Relaxed structures: amorphous Ti54Si38Ta8 oxide

A learned potential made each cell by melting and quenching, and DFT then relaxed it at 0 K.

A cell of the glass, with its volume free (O67Si13Ta2Ti18), relaxed in r2SCAN+rVV10:
100
Lattice="10.7751 0 0 0 10.7751 0 0 0 10.7751" pbc="T T T"
O 8.518 0.237 0.089
O 2.176 9.328 0.054
Ti 8.261 6.949 0.452
O 5.739 4.497 0.593
Si 4.667 9.727 0.635
O 8.327 4.753 0.665
O 3.156 4.891 0.729
O 6.282 10.008 0.684
O 7.305 2.287 0.852
Ti 4.846 6.216 0.908
O 4.283 8.147 0.869
Si 7.066 3.852 1.279
O 6.611 6.948 1.304
Ti 3.499 1.686 1.599
O 1.491 6.642 1.554
Ti 1.988 8.387 1.599
O 0.662 4.086 1.743
O 4 10.716 1.743
Si 1.957 5.101 1.815
O 9.247 7.529 1.812
Ti 8.248 1.126 1.883
O 1.744 1.749 2.041
O 0.473 9.218 2.096
O 9.795 1.979 2.236
Si 0.499 2.659 2.549
O 4.749 6.074 2.701
Si 9.903 8.68 2.779
O 4.529 2.408 2.95
O 7.086 3.628 2.905
O 8.874 9.989 2.866
O 2.921 8.624 3.138
O 5.976 9.132 3.181
O 7.008 0.915 3.284
O 2.601 4.849 3.296
Ti 6.469 7.198 3.355
O 7.635 5.89 3.619
O 0.633 2.855 4.145
Ti 4.306 8.951 4.131
Ti 5.543 1.689 4.226
O 10.277 7.988 4.203
Ti 7.428 9.866 4.184
Ti 3.801 5.646 4.413
O 4.56 0.083 4.576
O 5.079 7.324 4.641
O 7.765 8.175 4.573
Ta 7.45 4.337 4.721
O 5.341 4.686 4.992
O 9.186 3.684 5.113
O 2.559 6.801 5.102
O 6.53 2.711 5.496
Si 10.639 3.068 5.555
O 3.491 9.221 5.818
O 7.05 10.579 5.825
O 2.039 0.448 5.894
O 4.182 1.936 5.876
Si 3.661 0.27 6.024
Ti 9.819 8.167 5.961
O 9.641 10.022 5.971
O 3.222 4.454 6.201
O 7.482 5.533 6.204
O 10.502 1.697 6.372
Ti 4.873 3.517 6.491
O 0.668 4.071 6.554
O 0.809 8.608 6.599
Ta 2.571 7.74 6.745
Ti 0.483 0.08 6.799
O 9.956 6.572 7.155
O 4.279 6.762 7.189
O 8.261 8.351 7.248
Si 2.004 4.574 7.294
Ti 8.067 10.124 7.303
O 4.411 0.025 7.461
O 1.712 6.16 7.71
Ti 8.165 5.968 7.791
O 9.505 0.23 8.349
O 5.075 3.711 8.265
O 8.625 4.26 8.346
O 2.949 8.759 8.354
O 1.357 10.666 8.393
Si 5.137 6.879 8.545
Si 4.281 9.668 8.602
O 2.508 3.85 8.664
O 6.626 6.283 8.674
Ti 0.086 6.633 8.802
O 5.387 8.475 8.801
O 7.013 10.469 8.807
O 0.334 8.325 9.39
O 0.359 4.998 9.639
O 9.143 6.352 9.626
O 4.349 6.056 9.737
Si 1.084 9.754 9.725
Si 9.742 0.826 9.84
Ti 3.941 3.98 9.79
Ti 9.507 4.236 9.907
O 9.801 2.413 10.023
O 4.278 10.436 10
O 8.051 8.494 10.312
Si 7.37 9.937 10.277
O 0.18 0.055 10.552
O 3.859 2.434 10.765

A cell of the glass, with its volume free (O68Si12Ta4Ti17), relaxed in r2SCAN+rVV10:
101
Lattice="10.9619 0 0 0 10.9619 0 0 0 10.9619" pbc="T T T"
Ti 7.344 7.286 0.07
O 9.284 7.444 0.149
O 9.956 1.362 0.338
O 2.901 9.769 0.418
Ti 9.62 9.205 0.482
O 5.828 6.017 0.619
O 3.98 1.516 0.734
Si 4.328 9.159 0.779
O 1.667 2.852 0.89
O 7.348 0.887 0.962
Si 4.258 6.271 1.04
O 8.356 3.322 1.129
O 10.799 5.618 1.154
O 0.575 9.422 1.242
Si 8.693 1.767 1.311
Ti 7.005 4.493 1.321
O 4.13 7.773 1.591
O 5.264 10.151 1.637
Si 2.744 1.884 1.703
Ti 7.073 10.197 1.781
O 5.669 3.421 1.909
O 7.091 8.034 1.893
O 9.031 9.947 2.128
O 1.855 0.647 2.175
O 3.801 5.224 2.18
Si 1.291 10.143 2.576
O 9.12 1.533 2.845
O 7.309 5.432 2.832
Si 10.657 5.851 2.752
Si 4.454 3.893 2.859
O 3.31 2.75 2.956
O 9.558 7.025 3.105
Ti 7.762 7.132 3.336
O 2.493 9.364 3.318
O 1.083 6.293 3.45
O 10.16 4.452 3.477
O 7.197 10.666 3.6
O 0.114 10.401 3.663
Ti 9.375 10.955 3.794
O 5.043 4.246 4.31
O 3.461 7.262 4.529
Si 3.392 8.891 4.594
O 4.859 9.6 4.592
O 7.128 8.078 4.738
Ti 2.085 6.145 4.972
O 10.089 1.781 5.139
Ti 10.285 3.793 5.146
Ti 6.571 9.805 5.101
O 1.073 4.35 5.367
O 8.925 9.971 5.388
Si 4.862 4.749 5.815
O 2.735 9.277 6.023
O 3.271 4.929 6.087
O 9.396 5.068 6.117
O 5.599 6.164 6.135
O 6.733 0.322 6.345
O 1.388 6.95 6.369
Si 10.628 1.476 6.659
O 5.494 3.621 6.82
O 1.041 0.704 6.927
O 2.911 2.407 6.879
O 8.86 7.539 6.93
Ti 9.419 9.282 7.009
O 10.869 3.067 7.055
Ta 1.821 3.805 7.176
O 0.202 9.141 7.257
Si 9.051 6.007 7.405
Ti 1.884 8.452 7.416
O 5.831 8.867 7.443
O 9.504 0.674 7.489
Ti 5.627 7.106 7.697
Ti 7.632 0.722 7.79
O 7.567 5.421 7.9
O 7.651 2.566 8.085
O 3.741 7.321 8.122
Ti 2.318 1.004 8.246
O 8.112 9.823 8.273
Ta 6.464 3.966 8.391
O 2.304 5.083 8.532
O 2.484 10.085 8.546
O 10.021 5.974 8.701
O 5.023 5.394 8.782
O 1.485 2.706 8.878
O 4.017 1.464 9.02
Si 3.501 5.991 9.074
Ti 6.5 9.424 9.186
O 6.37 0.356 9.294
O 6.85 7.463 9.273
O 1.512 7.946 9.346
O 1.258 0.636 9.951
O 10.43 9.7 9.955
O 5.956 3.203 10.098
O 10.333 3.805 10.159
Ta 1.418 9.593 10.177
Ti 5.17 1.544 10.304
O 5.102 8.945 10.333
Ta 0.469 2.347 10.519
Ti 9.857 5.55 10.514
O 3.349 6.135 10.67
O 8.014 5.442 10.772
O 7.695 9.349 10.897

A cell of the glass, with its volume free (O67Si13Ta2Ti18), relaxed in r2SCAN+rVV10:
100
Lattice="10.8457 0 0 0 10.8457 0 0 0 10.8457" pbc="T T T"
O 7.772 4.668 0.209
O 1.513 6.453 0.279
O 5.22 4.504 0.356
O 8.017 10.795 0.362
O 9.23 6.908 0.488
Ti 1.997 8.221 0.472
Si 9.163 1.087 0.669
Si 6.492 10.482 0.749
O 10.634 0.446 0.854
O 2.263 10.109 0.871
Ti 9.29 5.177 1.061
O 6.243 8.926 1.223
O 1.682 2.651 1.271
O 0.227 8.75 1.464
O 5.88 0.749 1.717
Si 9.898 7.685 1.774
Ti 0.954 10.494 2.002
O 8.781 1.806 2.067
Ti 4.9 4.711 2.101
O 2.347 7.753 2.319
O 4.685 6.55 2.378
O 4.537 2.746 2.519
O 10.442 6.28 2.464
O 2.984 4.717 2.571
O 8.714 8.402 2.559
Ti 2.659 2.702 2.844
Ti 5.386 8.226 2.772
O 2.577 0.848 3.005
Si 5.563 1.562 3.058
O 8.91 4.538 3.207
O 6.263 4.64 3.269
Ta 2.754 6.419 3.446
O 10.368 0.133 3.49
O 4.153 9.331 3.453
O 7.567 10.488 3.636
Ti 8.762 0.997 3.727
O 6.855 2.19 3.802
O 6.61 7.915 3.93
O 1.709 9.764 3.984
Si 3.261 10.563 4.082
O 4.802 0.705 4.185
Ti 10.434 5.398 4.223
Ti 7.546 3.887 4.306
Ti 8.229 8.864 4.267
O 1.257 6.203 4.518
O 2.696 3.063 4.614
O 10.126 8.329 4.615
O 0.266 3.796 4.726
O 3.922 6.73 4.937
Ti 0.139 9.815 5.047
O 8.988 2.379 5.062
O 9.472 5.777 5.689
O 9.058 10.294 5.66
O 3.239 10.835 5.745
O 0.458 0.934 5.897
Ti 10.559 2.601 5.984
O 6.997 4.394 6.014
O 7.852 7.868 5.998
O 5.785 9.788 6.045
O 4.79 2.598 6.066
Si 3.282 3.164 6.129
Ti 5.459 0.891 6.258
Si 3.846 6.238 6.488
O 3.347 4.714 6.611
Si 8.915 6.885 6.739
O 1.057 9.437 6.708
O 7.175 1.18 6.761
Ti 1.99 0.395 6.991
O 5.433 6.336 7.007
O 2.299 2.284 7.077
Ti 6.303 8.541 7.115
O 2.831 7.214 7.273
Ti 8.4 10.79 7.285
Si 6.649 5.216 7.356
O 10.079 7.695 7.463
O 10.145 3.025 7.747
O 7.932 6.127 7.792
Ta 1.095 7.769 7.928
O 4.835 0.839 7.967
O 7.554 9.425 8.123
O 9.795 0.534 8.31
O 5.022 8.566 8.444
O 0.81 5.98 8.642
O 2.508 10.626 8.622
O 6.277 4.437 8.736
Si 10.205 1.964 8.995
Ti 3.99 0.383 9.426
O 1.244 8.537 9.549
O 0.858 1.926 9.602
O 2.174 4.155 9.987
Si 1.043 5.314 10.1
Si 6.42 5.074 10.248
O 6.263 6.684 10.154
Ti 5.368 8.271 10.173
O 3.419 1.851 10.291
O 9.178 2.125 10.256
O 5.501 10.363 10.295
Si 2.006 2.631 10.506
O 10.576 4.584 10.795
O 3.781 8.022 10.833

A cell of the glass, with its volume free (O65Si12Ta2Ti18), relaxed in r2SCAN+rVV10:
97
Lattice="10.6765 0 0 0 10.6765 0 0 0 10.6765" pbc="T T T"
O 2.403 9.045 0.242
Si 3.157 2.473 0.28
Ti 1.315 5.009 0.383
O 2.906 0.894 0.496
O 8.519 0.106 0.64
O 7.21 2.473 0.709
O 7.428 8.28 0.812
O 4.593 2.973 0.879
O 2.05 3.409 0.966
Ti 1.28 7.897 1.04
O 10.21 8.486 1.178
O 10.412 4.902 1.264
O 5.194 5.9 1.277
O 2.132 6.282 1.331
Si 5.915 2.412 1.669
O 4.878 8.478 1.834
Ta 8.711 9.333 1.887
O 5.561 0.865 1.956
Si 4.989 6.952 2.488
O 10.066 2.591 2.948
O 1.447 8.135 2.923
Ti 5.104 10.094 2.886
O 6.358 3.181 3.008
Ti 10.325 4.328 2.977
O 7.022 9.693 2.959
O 9.425 10.616 3.129
O 3.467 -0.001 3.427
O 3.727 6.64 3.411
O 6.265 6.977 3.501
O 1.317 4.995 3.684
O 8.759 8.06 3.707
O 9.075 5.344 3.87
O 1.086 0.71 4.192
Ti 10.024 1.158 4.226
Ta 2.028 6.978 4.229
Ti 6.935 8.414 4.319
O 2.885 2.499 4.356
Si 2.639 0.864 4.482
O 5.43 9.511 4.738
Ti 6.5 3.011 4.825
O 5.602 1.486 4.967
Ti 9.206 6.747 4.975
O 8.402 2.655 5.13
Ti 1.912 3.811 5.083
O 5.45 4.507 5.076
O 0.247 6.931 5.179
O 0.091 3.437 5.345
O 2.963 5.342 5.519
O 2.649 8.197 5.496
O 9.874 0.27 5.898
O 3.061 0.377 6.033
O 7.537 7.802 6.019
Si 4.503 5.286 6.086
Si 9.347 3.498 6.152
Ti 5.345 0.163 6.274
O 5.017 6.763 6.445
O 8.897 5.083 6.465
O 7.066 0.015 6.827
O 2.243 3.093 6.888
O 6.719 3.274 6.956
Ti 2.921 8.991 7.153
O 4.822 9.23 7.233
Si 10.552 10.498 7.284
Ti 6.237 7.692 7.401
O 0.808 9.132 7.38
O 4.308 4.467 7.51
O 4.731 1.46 7.579
O 9.605 2.838 7.601
O 1.274 5.649 7.551
O 0.912 0.997 7.769
Ti 2.675 1.414 7.766
O 9.644 7.101 7.837
Si 8.673 5.83 7.97
Ti 5.539 3.099 8.146
O 7.143 6.279 8.096
O 2.692 7.678 8.233
Ti 2.312 4.396 8.264
Ti 0.786 7.286 8.297
O 9.315 10.279 8.332
Si 7.714 10.447 8.292
O 2.918 10.439 8.731
O 7.013 9.056 8.832
Si 9.9 3.428 9.087
O 7.319 1.071 9.21
O 9.016 4.791 9.154
O 3.151 2.599 9.281
O 0.771 3.873 9.344
O 5.256 7.204 9.515
O 5.906 4.206 9.608
O 3.088 5.176 9.799
O 0.726 6.848 10.033
O 9.491 2.312 10.162
Ti 4.87 5.509 10.216
Si 3.284 10.246 10.313
O 4.886 10.015 10.386
Ti 6.006 8.583 10.45
Si 8.163 1.486 10.571

A cell of the glass, with its volume free (O67Si13Ta2Ti18), relaxed in r2SCAN+rVV10:
100
Lattice="10.7294 0 0 0 10.7294 0 0 0 10.7294" pbc="T T T"
O 6.133 4.082 0.017
O 1.011 9.482 0.38
O 1.257 6.906 0.496
Si 2.085 8.3 0.497
O 2.824 4.915 0.553
Ti 4.627 5.17 0.622
Si 10.345 10.207 0.671
O 10.579 1.062 0.772
O 4.524 2 0.798
Ta 6.814 2.412 0.822
Si 7.057 6.858 0.905
O 7.375 0.353 0.979
O 5.458 6.669 1.195
O 8.397 3.108 1.345
O 7.447 8.36 1.348
O 0.21 4.615 1.377
Si 1.556 5.53 1.35
O 8.053 5.803 1.598
O 2.876 8.354 1.914
Ti 1.19 1.512 2.026
O 9.723 9.725 2.079
Ti 7.949 9.827 2.249
O 2.37 2.854 2.311
O 4.747 4.37 2.257
Ti 9.347 4.686 2.314
O 2.209 0.13 2.622
O 6.171 2.271 2.654
Ti 4.122 2.794 2.758
O 2.114 5.933 2.86
O 8.226 0.878 3.453
O 0.091 1.571 3.451
O 0.459 8.001 3.468
O 9.987 5.705 3.606
Ta 2.306 7.736 3.621
O 6.521 9.711 3.63
O 4.45 0.914 3.712
Si 3.117 0.011 3.979
Ti 6.367 1.036 4.006
O 9.183 3.438 4.032
Si 9.39 1.823 4.136
O 3.59 9.217 4.309
O 8.756 8.585 4.367
O 3.826 3.395 4.553
Si 7.266 8.909 4.865
O 3.401 6.718 4.961
O 2.266 0.64 5.209
Ti 2.909 4.866 5.223
Ti 10.523 8.182 5.198
O 6.536 2.164 5.313
O 1.21 4.622 5.285
Ti 9.909 4.867 5.312
O 5.718 4.977 5.364
O 6.462 7.606 5.368
O 8.263 5.638 5.517
O 1.595 8.495 5.513
O 9.329 1.344 5.695
Si 6.776 6.057 5.871
O 7.355 10.175 5.929
Ti 5.245 3.268 6.132
O 10.585 6.664 6.261
Ti 3.364 8.122 6.413
Si 8.752 0.093 6.513
O 9.963 9.672 6.512
O 4.359 1.686 6.678
Ti 2.823 0.903 6.913
O 9.865 3.922 6.925
O 3.631 4.427 6.921
O 2.548 7.047 7.426
O 3.075 9.814 7.401
O 6.703 6.188 7.527
O 4.991 8.305 7.638
O 6.027 3.612 7.715
O 1.753 2.034 7.844
Ti 0.755 6.415 8.028
O 8.523 0.354 8.09
O 8.306 8.479 8.178
Si 9.711 4.044 8.534
Ti 6.748 7.847 8.524
Ti 10.079 9.481 8.49
Si 3.405 4.597 8.557
O 1.875 5.051 8.707
O 0.436 8.112 8.674
O 0.41 0.196 8.887
Ti 6.561 4.778 8.939
O 10.161 5.569 8.898
Ti 4.193 9.501 8.932
O 8.185 4.059 9.065
Si 0.892 1.724 9.196
O 3.768 3.171 9.25
O 3.99 0.546 9.345
O 10.474 2.843 9.321
O 4.59 5.507 9.272
O 6.138 9.52 9.484
Ti 7.507 0.015 9.718
O 6.844 1.645 9.738
O 7.083 6.706 9.979
O 3.211 8.506 10.06
Si 3.615 1.888 10.187
O 9.224 9.827 10.249
O 1.985 1.764 10.485

A cell of the glass, with its volume free (O68Si12Ta4Ti17), relaxed in r2SCAN+rVV10:
101
Lattice="11.0079 0 0 0 11.0079 0 0 0 11.0079" pbc="T T T"
O 3.655 10.455 0.2
O 10.928 6.41 0.304
Si 9.382 6.907 0.381
Si 2.373 0.325 0.533
Ti 3.98 8.681 0.512
O 1.764 8.573 0.69
Ta 8.752 10.246 0.65
O 2.547 1.893 0.771
O 2.429 5.858 0.839
Ta 9.127 2.444 0.993
O 8.107 0.958 1.432
Ti 3.788 3.222 1.617
O 10.817 2.184 1.69
O 5.18 2.045 1.804
O 8.781 6.521 1.843
O 10.308 9.893 1.813
O 7.675 9.394 1.959
O 1.7 10.941 2.007
O 8.501 3.863 2.105
O 4.106 8.166 2.248
Ti 1.384 5.467 2.334
Ti 0.838 9.258 2.313
O 1.925 3.694 2.358
Ti 1.387 1.91 2.747
O 10.704 5.041 2.834
Si 9.096 5.222 2.782
O 1.155 7.35 2.857
O 4.325 4.366 3.038
O 4.738 10.65 2.961
Si 4.733 1.241 3.135
O 3.199 1.737 3.336
Si 7.68 9.331 3.573
Ti 4.586 9.055 3.757
O 2.343 5.688 4.086
O 6.311 8.625 4.072
O 7.906 10.868 4.063
O 0.668 9.32 4.176
O 0.583 1.783 4.337
O 8.536 5.461 4.294
O 8.875 8.466 4.268
O 5.636 1.664 4.409
Si 3.715 4.785 4.471
Ta 1.589 7.463 4.785
O 3.138 8.562 4.835
O 8.767 2.375 4.86
Si 8.421 0.839 5.239
O 10.77 7.248 5.339
O 3.303 3.551 5.43
O 4.631 5.779 5.366
Ta 8.744 6.938 5.746
Ti 10.345 9.299 5.653
O 4.982 10.493 5.738
O 9.839 0.17 5.782
Si 5.667 0.98 5.873
Ti 8.343 3.835 5.949
O 6.581 4.121 6.085
Ti 0.473 1.495 6.16
O 7.214 0.855 6.343
O 2.25 1.282 6.34
O 6.928 6.948 6.266
O 2.025 6.56 6.505
Si 3.285 2.515 6.678
O 0.854 9.407 6.674
O 9.15 5.403 6.752
Ti 5.786 5.615 6.778
O 9.19 8.489 6.813
O 4.754 1.83 6.904
O 0.365 3.065 6.94
Ti 4.392 9.739 7.334
O 4.156 8.003 7.377
O 8.638 3.072 7.564
O 2.796 3.273 8.006
Ti 2.841 6.855 8.021
O 0.103 0.415 8.199
O 2.93 10.417 8.178
O 4.438 5.623 8.251
Ti 1.295 9.842 8.372
Ti 1.099 3.863 8.55
O 7.088 5.248 8.455
O 5.688 10.068 8.498
Ti 8.884 4.358 8.823
O 10.594 4.881 8.801
O 1.43 8.061 8.945
O 7.008 7.844 9.037
O 2.115 5.516 9.276
Si 7.003 6.351 9.646
Si 6.509 9.272 9.636
Si 0.122 1.036 9.712
O 0.601 2.565 9.73
O 7.678 10.271 10.094
Ti 4.087 5.475 10.159
O 3.531 7.383 10.184
O 1.292 0.016 10.312
O 8.831 3.301 10.34
O 8.49 6.053 10.297
O 9.845 0.745 10.647
O 5.788 6.007 10.636
Ti 1.538 7.055 10.673
O 4.137 3.913 10.985
O 9.285 8.448 10.985
O 5.669 8.862 10.954
